Relaxed structures: Hf2Zr2C3O

In Hf2Zr2C3O, one O atom in 4 was replaced by N or S. All runs used one cell of 32 atoms, in which the atoms and the lattice relaxed.

N substituting for O in Hf2Zr2C3O (R-3m), 1 in 4, relaxed in r2SCAN:
{"group": "R-3m", "cell": {"a": 6.588, "c": 32.13}, "sites": [["C", "3b", 0, 0, 0.5], ["C", "6c", 0, 0, 0.2512], ["C", "9d", 0, 0.5, 0.5], ["C", "18h", 0.001, 0.5005, 0.2509], ["Hf", "6c", 0, 0, 0.1264], ["Hf", "18h", 0.0005, 0.5003, 0.8739], ["N", "3a", 0, 0, 0], ["O", "9e", 0, 0.5, 0], ["Zr", "6c", 0, 0, 0.3788], ["Zr", "18h", 0.0059, 0.503, 0.6223]]}

N substituting for O in Hf2Zr2C3O (R-3m), 1 in 4, relaxed in PBEsol:
{"group": "R-3m", "cell": {"a": 6.543, "c": 31.836}, "sites": [["C", "3b", 0, 0, 0.5], ["C", "6c", 0, 0, 0.2511], ["C", "9d", 0, 0.5, 0.5], ["C", "18h", 0.0008, 0.5004, 0.2508], ["Hf", "6c", 0, 0, 0.1261], ["Hf", "18h", 0.0004, 0.5002, 0.8741], ["N", "3a", 0, 0, 0], ["O", "9e", 0, 0.5, 0], ["Zr", "6c", 0, 0, 0.3783], ["Zr", "18h", 0.0055, 0.5028, 0.6227]]}

S substituting for O in Hf2Zr2C3O (R-3m), 1 in 4, relaxed in r2SCAN:
{"group": "R-3m", "cell": {"a": 6.638, "c": 32.653}, "sites": [["C", "3b", 0, 0, 0.5], ["C", "6c", 0, 0, 0.248], ["C", "9d", 0, 0.5, 0.5], ["C", "18h", 0.0023, 0.5012, 0.2499], ["Hf", "6c", 0, 0, 0.1268], ["Hf", "18h", 0.0013, 0.5007, 0.1272], ["O", "9e", 0, 0.5, 0], ["S", "3a", 0, 0, 0], ["Zr", "6c", 0, 0, 0.3796], ["Zr", "18h", 0.0096, 0.5048, 0.3815]]}

S substituting for O in Hf2Zr2C3O (R-3m), 1 in 4, relaxed in PBEsol:
{"group": "R-3m", "cell": {"a": 6.59, "c": 32.334}, "sites": [["C", "3b", 0, 0, 0.5], ["C", "6c", 0, 0, 0.2477], ["C", "9d", 0, 0.5, 0.5], ["C", "18h", 0.0021, 0.5011, 0.2498], ["Hf", "6c", 0, 0, 0.1266], ["Hf", "18h", 0.0014, 0.5007, 0.127], ["O", "9e", 0, 0.5, 0], ["S", "3a", 0, 0, 0], ["Zr", "6c", 0, 0, 0.379], ["Zr", "18h", 0.0101, 0.5051, 0.381]]}
